Relaxed structures from a DFT study of Ru(CO)2 adsorbed on Ru(0001) precovered with 11.8 O per nm²

They can include metastable forms and reference structures, such as a clean host or a free molecule. Learned potentials proposed many of the starting structures, and made any amorphous part.

A slab (C2O14Ru65), relaxed in rev-vdW-DF2 with the first 32 atoms held:
81
Lattice="10.8425 0 0 -5.4212 9.3898 0 0 0 25" pbc="T T F"
Ru 0 1.565 6
Ru 2.711 1.565 6
Ru 5.421 1.565 6
Ru 8.132 1.565 6
Ru -1.355 3.912 6
Ru 1.355 3.912 6
Ru 4.066 3.912 6
Ru 6.777 3.912 6
Ru -2.711 6.26 6
Ru 0 6.26 6
Ru 2.711 6.26 6
Ru 5.421 6.26 6
Ru -4.066 8.607 6
Ru -1.355 8.607 6
Ru 1.355 8.607 6
Ru 4.066 8.607 6
Ru 1.355 0.783 8.138
Ru 4.066 0.783 8.138
Ru 6.777 0.783 8.138
Ru 9.487 0.783 8.138
Ru 0 3.13 8.138
Ru 2.711 3.13 8.138
Ru 5.421 3.13 8.138
Ru 8.132 3.13 8.138
Ru -1.355 5.477 8.138
Ru 1.355 5.477 8.138
Ru 4.066 5.477 8.138
Ru 6.777 5.477 8.138
Ru -2.711 7.825 8.138
Ru 0 7.825 8.138
Ru 2.711 7.825 8.138
Ru 5.421 7.825 8.138
Ru 4.081 3.913 10.25
Ru -4.054 8.597 10.25
Ru 4.055 8.608 10.24
Ru -0.011 1.586 10.252
Ru 2.707 1.569 10.301
Ru 5.42 1.581 10.253
Ru 8.124 1.57 10.312
Ru -1.34 3.906 10.255
Ru 1.336 3.907 10.255
Ru 6.759 3.912 10.256
Ru -2.717 6.279 10.257
Ru -0.003 6.264 10.314
Ru 2.705 6.268 10.269
Ru 5.417 6.261 10.312
Ru -1.376 8.607 10.254
Ru 1.36 8.607 10.266
Ru 1.373 0.79 12.415
Ru 4.049 0.813 12.406
Ru 6.807 0.797 12.434
Ru 9.461 0.79 12.429
Ru 2.73 3.104 12.403
Ru 8.143 3.112 12.427
Ru -1.341 5.483 12.431
Ru 4.097 5.493 12.437
Ru 6.762 5.497 12.43
Ru 2.737 7.845 12.43
Ru 5.417 7.802 12.427
Ru -0.007 3.126 12.454
Ru 5.423 3.136 12.456
Ru 1.315 5.496 12.466
Ru -2.721 7.828 12.453
Ru 0.001 7.785 12.459
O 0.001 1.552 13.648
O 5.441 1.559 13.646
O 1.399 3.869 13.634
O -1.367 8.661 13.632
O -1.363 3.909 13.672
O 4.07 3.929 13.655
O 6.79 3.918 13.657
O -2.715 6.255 13.664
O 2.69 6.298 13.737
O -4.077 8.612 13.655
O 1.378 8.564 13.747
O 4.076 8.61 13.667
Ru 1.002 6.83 14.956
C 0.732 5.232 15.87
C -0.532 7.374 15.856
O 0.529 4.271 16.473
O -1.474 7.667 16.452

A slab (C2O14Ru65), relaxed in rev-vdW-DF2 with the first 32 atoms held:
81
Lattice="10.8425 0 0 -5.4212 9.3898 0 0 0 25" pbc="T T F"
Ru 0 1.565 6
Ru 2.711 1.565 6
Ru 5.421 1.565 6
Ru 8.132 1.565 6
Ru -1.355 3.912 6
Ru 1.355 3.912 6
Ru 4.066 3.912 6
Ru 6.777 3.912 6
Ru -2.711 6.26 6
Ru 0 6.26 6
Ru 2.711 6.26 6
Ru 5.421 6.26 6
Ru -4.066 8.607 6
Ru -1.355 8.607 6
Ru 1.355 8.607 6
Ru 4.066 8.607 6
Ru 1.355 0.783 8.138
Ru 4.066 0.783 8.138
Ru 6.777 0.783 8.138
Ru 9.487 0.783 8.138
Ru 0 3.13 8.138
Ru 2.711 3.13 8.138
Ru 5.421 3.13 8.138
Ru 8.132 3.13 8.138
Ru -1.355 5.477 8.138
Ru 1.355 5.477 8.138
Ru 4.066 5.477 8.138
Ru 6.777 5.477 8.138
Ru -2.711 7.825 8.138
Ru 0 7.825 8.138
Ru 2.711 7.825 8.138
Ru 5.421 7.825 8.138
Ru -0.009 1.582 10.26
Ru 2.705 1.565 10.312
Ru 5.401 1.586 10.259
Ru 8.136 1.573 10.295
Ru -1.343 3.905 10.257
Ru 1.335 3.911 10.258
Ru 4.08 3.903 10.251
Ru 6.755 3.91 10.253
Ru -2.719 6.276 10.254
Ru -0.009 6.264 10.311
Ru 2.703 6.28 10.254
Ru 5.412 6.261 10.31
Ru -4.054 8.6 10.252
Ru -1.376 8.605 10.259
Ru 1.365 8.586 10.257
Ru 4.044 8.603 10.254
Ru 1.375 0.794 12.43
Ru 4.036 0.791 12.427
Ru 6.833 0.811 12.389
Ru 9.468 0.799 12.435
Ru 2.716 3.109 12.426
Ru 8.138 3.111 12.431
Ru -1.333 5.485 12.43
Ru 1.335 5.493 12.43
Ru 4.084 5.485 12.43
Ru 6.756 5.498 12.422
Ru -0.006 7.799 12.423
Ru 5.43 7.801 12.418
Ru -0.003 3.133 12.466
Ru 5.412 3.134 12.46
Ru -2.723 7.822 12.455
Ru 2.704 7.822 12.464
O 6.771 3.937 13.646
O -1.355 8.605 13.647
O 4.087 8.586 13.647
O 5.428 1.53 13.715
O 0.009 1.553 13.665
O -1.361 3.923 13.672
O 1.369 3.917 13.657
O 4.063 3.918 13.669
O -2.71 6.252 13.656
O 2.717 6.252 13.661
O -4.074 8.608 13.664
O 1.326 8.621 13.726
Ru 6.932 0.871 15.079
C 8.444 0.286 15.99
C 7.175 2.475 15.989
O 7.368 3.444 16.584
O 3.96 9.362 16.585

A slab (C2O14Ru65), relaxed in rev-vdW-DF2 with the first 32 atoms held:
81
Lattice="10.8425 0 0 -5.4212 9.3898 0 0 0 25" pbc="T T F"
Ru 0 1.565 6
Ru 2.711 1.565 6
Ru 5.421 1.565 6
Ru 8.132 1.565 6
Ru -1.355 3.912 6
Ru 1.355 3.912 6
Ru 4.066 3.912 6
Ru 6.777 3.912 6
Ru -2.711 6.26 6
Ru 0 6.26 6
Ru 2.711 6.26 6
Ru 5.421 6.26 6
Ru -4.066 8.607 6
Ru -1.355 8.607 6
Ru 1.355 8.607 6
Ru 4.066 8.607 6
Ru 1.355 0.783 8.138
Ru 4.066 0.783 8.138
Ru 6.777 0.783 8.138
Ru 9.487 0.783 8.138
Ru 0 3.13 8.138
Ru 2.711 3.13 8.138
Ru 5.421 3.13 8.138
Ru 8.132 3.13 8.138
Ru -1.355 5.477 8.138
Ru 1.355 5.477 8.138
Ru 4.066 5.477 8.138
Ru 6.777 5.477 8.138
Ru -2.711 7.825 8.138
Ru 0 7.825 8.138
Ru 2.711 7.825 8.138
Ru 5.421 7.825 8.138
Ru -2.708 6.268 10.239
Ru 4.055 8.606 10.23
Ru 0.001 1.575 10.266
Ru 2.701 1.568 10.257
Ru 5.423 1.577 10.254
Ru 8.124 1.568 10.307
Ru -1.348 3.911 10.252
Ru 1.342 3.903 10.261
Ru 4.067 3.916 10.279
Ru 6.764 3.914 10.254
Ru -0.006 6.262 10.285
Ru 2.708 6.27 10.257
Ru 5.413 6.258 10.32
Ru -4.063 8.611 10.257
Ru -1.374 8.612 10.292
Ru 1.367 8.611 10.256
Ru 4.048 0.753 12.419
Ru 6.779 0.814 12.397
Ru 9.454 0.778 12.417
Ru 8.128 3.111 12.427
Ru -1.341 5.52 12.421
Ru 1.313 5.493 12.432
Ru 4.076 5.522 12.442
Ru 6.757 5.487 12.437
Ru -2.676 7.812 12.407
Ru -0.061 7.79 12.391
Ru 2.751 7.825 12.421
Ru 5.404 7.795 12.423
Ru 1.378 0.772 12.479
Ru -0.033 3.139 12.459
Ru 2.712 3.118 12.49
Ru 5.447 3.147 12.463
O 5.445 1.52 13.645
O -4.042 8.533 13.644
O 1.314 8.585 13.649
O 2.755 1.51 13.711
O -0.065 1.559 13.655
O -1.389 3.934 13.654
O 1.328 3.938 13.662
O 6.8 3.92 13.684
O 4.105 3.988 13.653
O -2.699 6.287 13.667
O 4.062 8.617 13.678
O 2.594 6.319 13.767
Ru 0.788 6.969 14.868
C -0.709 7.745 15.631
C 0.264 5.408 15.756
O -1.647 8.226 16.099
O -0.083 4.477 16.338

A slab (C2O14Ru65), relaxed in rev-vdW-DF2 with the first 32 atoms held:
81
Lattice="10.8425 0 0 -5.4212 9.3898 0 0 0 25" pbc="T T F"
Ru 0 1.565 6
Ru 2.711 1.565 6
Ru 5.421 1.565 6
Ru 8.132 1.565 6
Ru -1.355 3.912 6
Ru 1.355 3.912 6
Ru 4.066 3.912 6
Ru 6.777 3.912 6
Ru -2.711 6.26 6
Ru 0 6.26 6
Ru 2.711 6.26 6
Ru 5.421 6.26 6
Ru -4.066 8.607 6
Ru -1.355 8.607 6
Ru 1.355 8.607 6
Ru 4.066 8.607 6
Ru 1.355 0.783 8.138
Ru 4.066 0.783 8.138
Ru 6.777 0.783 8.138
Ru 9.487 0.783 8.138
Ru 0 3.13 8.138
Ru 2.711 3.13 8.138
Ru 5.421 3.13 8.138
Ru 8.132 3.13 8.138
Ru -1.355 5.477 8.138
Ru 1.355 5.477 8.138
Ru 4.066 5.477 8.138
Ru 6.777 5.477 8.138
Ru -2.711 7.825 8.138
Ru 0 7.825 8.138
Ru 2.711 7.825 8.138
Ru 5.421 7.825 8.138
Ru -0.011 1.583 10.243
Ru 5.418 1.575 10.25
Ru -1.341 3.903 10.245
Ru 1.335 3.899 10.239
Ru 1.35 8.606 10.233
Ru 4.073 8.61 10.245
Ru 2.707 1.57 10.307
Ru 8.124 1.572 10.31
Ru 4.068 3.909 10.252
Ru 6.759 3.917 10.275
Ru -2.72 6.276 10.271
Ru 0.003 6.258 10.306
Ru 2.696 6.257 10.308
Ru 5.417 6.269 10.26
Ru -4.062 8.596 10.268
Ru -1.371 8.604 10.256
Ru 1.371 0.804 12.418
Ru 4.047 0.802 12.422
Ru 6.802 0.801 12.424
Ru 9.462 0.816 12.416
Ru -0.013 3.122 12.443
Ru 2.71 3.13 12.39
Ru 8.14 3.109 12.417
Ru -1.344 5.488 12.414
Ru 4.06 5.516 12.441
Ru 0.018 7.79 12.42
Ru 2.699 7.825 12.387
Ru 5.416 3.109 12.458
Ru 6.767 5.492 12.515
Ru 1.355 5.558 12.47
Ru -2.688 7.843 12.468
Ru 5.408 7.814 12.492
O 1.368 3.932 13.613
O 4.023 3.91 13.639
O 5.424 1.542 13.658
O 0.008 1.56 13.665
O -1.356 3.921 13.655
O 6.804 3.851 13.668
O -2.638 6.274 13.684
O 5.36 6.263 13.741
O -1.317 8.622 13.651
O 1.381 8.555 13.739
O 3.991 8.637 13.656
O -4.034 8.666 13.67
Ru 1.749 6.79 14.777
C 2.542 5.386 15.705
C 0.214 6.371 15.702
O -0.767 6.079 16.237
O 3.028 4.557 16.343
